Relaxed structures: I-42d ZnSnAs2(110) on Fm-3m Ar(100)

3 cells of ZnSnAs2(110) on 11 of Ar(100), with [1-10] along [01-3]; the film is strained by +3.7% and −2.2% in the plane and −0.7% along its normal. The learned potential PET-MAD placed the film on the substrate, for up to three pairs of terminations. DFT then relaxed up to 6 Å on each side of the interface, with the rest of the substrate held and the rest of the film rigid, and the same atoms of each slab alone.

The interface (77 Ar, 66 As, 33 Sn and 33 Zn atoms), relaxed in r2SCAN+rVV10:
209
Lattice="3.6603 7.3206 0 -14.6413 10.981 0 0 0 53.76" pbc="T T F"
Ar -3.716 3.652 6.514
Ar -0.056 3.652 6.514
Ar -7.377 7.312 6.514
Ar -3.716 7.312 6.514
Ar -0.056 7.312 6.514
Ar 3.604 7.312 6.514
Ar -11.037 10.973 6.514
Ar -7.377 10.973 6.514
Ar -3.716 10.973 6.514
Ar -11.037 14.633 6.514
Ar -7.377 14.633 6.514
Ar -1.859 1.823 9.254
Ar -5.52 5.484 9.254
Ar -1.859 5.484 9.254
Ar 1.801 5.484 9.254
Ar -9.18 9.144 9.254
Ar -5.52 9.144 9.254
Ar -1.859 9.144 9.254
Ar -12.84 12.804 9.254
Ar -9.18 12.804 9.254
Ar -5.52 12.804 9.254
Ar -9.18 16.465 9.254
Ar 0 0 11.981
Ar -3.66 3.66 11.981
Ar 0 3.66 11.981
Ar -7.321 7.321 11.981
Ar -3.66 7.321 11.981
Ar 0 7.321 11.981
Ar -10.981 10.981 11.981
Ar -7.321 10.981 11.981
Ar -3.66 10.981 11.981
Ar -10.981 14.641 11.981
Ar -7.321 14.641 11.981
Ar -1.83 1.83 14.57
Ar -5.491 5.49 14.57
Ar -1.83 5.49 14.57
Ar 1.83 5.49 14.57
Ar -9.151 9.151 14.57
Ar -5.491 9.151 14.57
Ar -1.83 9.151 14.57
Ar -12.811 12.811 14.57
Ar -9.151 12.811 14.57
Ar -5.49 12.811 14.57
Ar -9.151 16.471 14.57
Ar 0 0 17.158
Ar -3.66 3.66 17.158
Ar 0 3.66 17.158
Ar -7.321 7.321 17.158
Ar -3.66 7.321 17.158
Ar 0 7.321 17.158
Ar -10.981 10.981 17.158
Ar -7.321 10.981 17.158
Ar -3.66 10.981 17.158
Ar -10.981 14.641 17.158
Ar -7.321 14.641 17.158
Ar -9.03 16.573 19.744
Ar -5.368 5.375 19.842
Ar -5.48 9.142 19.806
Ar -12.835 12.895 19.796
Ar -1.736 5.428 19.862
Ar 1.988 5.602 19.982
Ar -1.644 9.046 19.983
Ar -9.133 12.836 19.971
Ar -5.515 12.888 20.001
Ar -9.151 9.189 20.54
Ar -1.677 1.962 20.714
Ar -6.786 7.161 22.543
Ar -3.674 10.871 22.459
Ar -0.032 6.982 22.693
Ar -11.204 11.506 22.717
Ar -9.817 15.161 22.819
Ar 1.254 3.57 23.086
Ar -3.745 3.867 23.215
Ar -0.195 0.238 23.609
Ar -7.815 10.647 23.695
Ar -6.479 14.095 23.838
Ar -3.373 7.531 23.883
As -1.228 4.907 26.194
As -12.206 9.775 26.203
As -4.879 11.026 26.204
As -6.614 7.494 26.298
As 0.701 8.694 26.288
As -10.278 13.559 26.287
Sn -6.478 4.984 26.922
Sn 0.833 6.185 26.918
Sn -10.144 11.052 26.921
Zn -0.96 2.649 26.962
Zn -4.613 8.768 26.969
Zn -8.281 14.836 26.965
As 0.734 1.703 28.414
Zn -2.305 5.43 28.373
As -2.92 7.812 28.417
Zn -13.289 10.303 28.375
Zn -5.963 11.529 28.381
As -6.584 13.906 28.423
Sn -7.962 7.921 28.511
Sn -0.636 9.144 28.504
Sn -11.622 14.015 28.5
As -4.596 4.411 28.612
As 2.719 5.622 28.608
As -8.257 10.507 28.615
As -1.014 4.965 30.451
As -11.996 9.843 30.453
As -4.671 11.061 30.454
Sn -0.612 2.386 30.57
Zn -6.1 4.848 30.572
Zn 1.22 6.068 30.571
Sn -4.272 8.483 30.571
Zn -9.762 10.949 30.573
Sn -7.936 14.587 30.574
As -6.6 7.231 30.667
As 0.721 8.452 30.663
As -10.263 13.332 30.662
As -4.75 4.171 32.514
As 2.57 5.391 32.514
As -8.411 10.272 32.514
Sn -2.432 5.445 32.621
Zn -7.921 7.887 32.62
Zn -0.6 9.107 32.62
Sn -13.413 10.326 32.621
Sn -6.093 11.546 32.621
Zn -11.581 13.988 32.62
As 0.824 1.912 32.712
As -2.836 8.013 32.712
As -6.497 14.113 32.712
As -6.5 7.404 34.577
As 0.82 8.624 34.577
As -10.161 13.504 34.577
Zn -0.604 2.394 34.664
Sn -6.091 4.836 34.668
Sn 1.23 6.056 34.668
Zn -4.264 8.495 34.664
Sn -9.751 10.936 34.668
Zn -7.924 14.595 34.664
As -1.087 4.779 34.772
As -12.068 9.66 34.772
As -4.747 10.88 34.772
As 0.74 1.731 36.623
As -2.92 7.831 36.623
As -6.58 13.932 36.623
Zn -2.431 5.447 36.729
Sn -7.923 7.885 36.73
Sn -0.602 9.105 36.73
Zn -13.412 10.327 36.729
Zn -6.091 11.547 36.729
Sn -11.583 13.986 36.73
As -4.667 4.352 36.821
As 2.654 5.573 36.821
As -8.327 10.453 36.821
As -1.01 4.963 38.686
As -11.991 9.844 38.686
As -4.67 11.064 38.686
Sn -0.6 2.396 38.777
Zn -6.094 4.834 38.773
Zn 1.226 6.054 38.773
Sn -4.261 8.496 38.777
Zn -9.755 10.935 38.773
Sn -7.921 14.597 38.777
As -6.578 7.22 38.881
As 0.743 8.44 38.881
As -10.238 13.32 38.881
As -4.75 4.171 40.733
As 2.57 5.391 40.733
As -8.411 10.272 40.733
Sn -2.432 5.445 40.839
Zn -7.921 7.887 40.839
Zn -0.6 9.107 40.839
Sn -13.413 10.326 40.839
Sn -6.093 11.546 40.839
Zn -11.581 13.988 40.839
As 0.824 1.912 40.93
As -2.836 8.013 40.93
As -6.497 14.113 40.93
As -6.511 7.414 42.778
As 0.81 8.634 42.778
As -10.171 13.515 42.778
Zn -0.617 2.398 42.854
Sn -6.088 4.846 42.881
Sn 1.233 6.066 42.881
Zn -4.277 8.499 42.854
Sn -9.748 10.946 42.881
Zn -7.937 14.599 42.854
As -1.096 4.791 43.012
As -12.077 9.671 43.012
As -4.756 10.892 43.012
As 0.755 1.685 44.803
As -2.905 7.786 44.803
As -6.565 13.886 44.803
As -4.639 4.367 45.026
As 2.681 5.587 45.026
Sn -7.94 7.891 44.958
Sn -0.619 9.111 44.958
As -8.3 10.467 45.026
Sn -11.6 13.992 44.958
Zn -2.353 5.415 45.086
Zn -13.334 10.295 45.086
Zn -6.013 11.515 45.086
Sn -0.941 2.641 46.516
Zn -6.476 4.941 46.504
Zn 0.845 6.161 46.504
Sn -4.601 8.742 46.516
Zn -10.136 11.042 46.504
Sn -8.262 14.842 46.516
As -1.168 5.038 47.226
As -6.673 7.312 47.182
As 0.647 8.532 47.182
As -12.149 9.918 47.226
As -4.828 11.139 47.226
As -10.334 13.412 47.182

The strained slab of I-42d ZnSnAs2(110) alone (66 As, 33 Sn and 33 Zn atoms), relaxed in r2SCAN+rVV10:
132
Lattice="3.6603 7.3206 0 -14.6413 10.981 0 0 0 34.56" pbc="T T F"
As -1.238 4.906 6.758
As -6.623 7.471 6.847
As 0.698 8.691 6.847
As -12.219 9.787 6.759
As -4.898 11.007 6.759
As -10.284 13.573 6.847
Zn -0.969 2.651 7.529
Sn -6.5 4.965 7.485
Sn 0.82 6.185 7.484
Zn -4.629 8.751 7.529
Sn -10.16 11.066 7.484
Zn -8.29 14.852 7.529
Zn -2.316 5.427 8.935
Zn -13.297 10.308 8.935
Zn -5.976 11.528 8.935
As 0.728 1.708 8.977
As -2.932 7.808 8.977
As -6.592 13.909 8.977
Sn -7.967 7.919 9.058
Sn -0.646 9.139 9.058
Sn -11.627 14.02 9.058
As -4.609 4.405 9.168
As 2.712 5.626 9.168
As -8.269 10.506 9.168
As -1.02 4.966 11.008
As -12.001 9.847 11.008
As -4.68 11.067 11.008
Sn -0.622 2.388 11.129
Zn -6.108 4.852 11.127
Zn 1.213 6.072 11.127
Sn -4.282 8.489 11.129
Zn -9.768 10.953 11.127
Sn -7.943 14.589 11.13
As -6.61 7.235 11.218
As 0.711 8.455 11.218
As -10.27 13.336 11.218
As -4.758 4.178 13.069
As 2.563 5.398 13.069
As -8.418 10.278 13.069
Sn -2.44 5.452 13.175
Zn -7.929 7.894 13.175
Zn -0.608 9.114 13.175
Sn -13.421 10.332 13.175
Sn -6.1 11.552 13.175
Zn -11.589 13.994 13.175
As 0.816 1.919 13.266
As -2.844 8.019 13.266
As -6.505 14.12 13.266
As -6.508 7.41 15.131
As 0.813 8.63 15.131
As -10.168 13.511 15.131
Zn -0.611 2.401 15.219
Sn -6.098 4.842 15.223
Sn 1.222 6.062 15.223
Zn -4.272 8.501 15.219
Sn -9.759 10.943 15.223
Zn -7.932 14.602 15.219
As -1.095 4.786 15.326
As -12.076 9.666 15.326
As -4.755 10.886 15.326
As 0.732 1.737 17.178
As -2.928 7.838 17.178
As -6.588 13.939 17.178
Zn -2.438 5.453 17.284
Sn -7.931 7.892 17.285
Sn -0.61 9.112 17.285
Zn -13.419 10.334 17.284
Zn -6.099 11.554 17.284
Sn -11.591 13.992 17.285
As -4.674 4.359 17.376
As 2.646 5.579 17.376
As -8.335 10.459 17.376
As -1.018 4.97 19.241
As -11.998 9.85 19.241
As -4.678 11.07 19.241
Sn -0.608 2.402 19.332
Zn -6.102 4.841 19.328
Zn 1.219 6.061 19.328
Sn -4.268 8.503 19.332
Zn -9.762 10.941 19.328
Sn -7.928 14.603 19.332
As -6.585 7.226 19.436
As 0.735 8.446 19.436
As -10.245 13.327 19.436
As -4.758 4.178 21.287
As 2.563 5.398 21.287
As -8.418 10.278 21.287
Sn -2.44 5.452 21.394
Zn -7.929 7.894 21.393
Zn -0.608 9.114 21.393
Sn -13.421 10.332 21.394
Sn -6.1 11.552 21.394
Zn -11.589 13.994 21.393
As 0.816 1.919 21.485
As -2.844 8.019 21.485
As -6.505 14.12 21.485
As -6.518 7.421 23.332
As 0.802 8.641 23.332
As -10.179 13.521 23.332
Zn -0.624 2.405 23.409
Sn -6.095 4.852 23.436
Sn 1.225 6.072 23.436
Zn -4.285 8.505 23.409
Sn -9.755 10.953 23.436
Zn -7.945 14.606 23.409
As -1.104 4.798 23.567
As -12.085 9.678 23.567
As -4.764 10.898 23.567
As 0.748 1.692 25.358
As -2.913 7.792 25.358
As -6.573 13.893 25.358
Sn -7.947 7.898 25.512
Sn -0.627 9.118 25.512
Sn -11.608 13.998 25.512
As -4.647 4.373 25.58
Zn -2.361 5.421 25.64
As 2.674 5.593 25.58
Zn -13.342 10.302 25.64
As -8.307 10.474 25.58
Zn -6.021 11.522 25.64
Sn -0.949 2.648 27.07
Zn -6.483 4.948 27.059
Zn 0.837 6.168 27.059
Sn -4.609 8.748 27.07
Zn -10.144 11.048 27.059
Sn -8.27 14.849 27.07
As -6.681 7.319 27.737
As 0.64 8.539 27.737
As -10.341 13.419 27.737
As -1.176 5.045 27.78
As -12.157 9.925 27.78
As -4.836 11.145 27.78
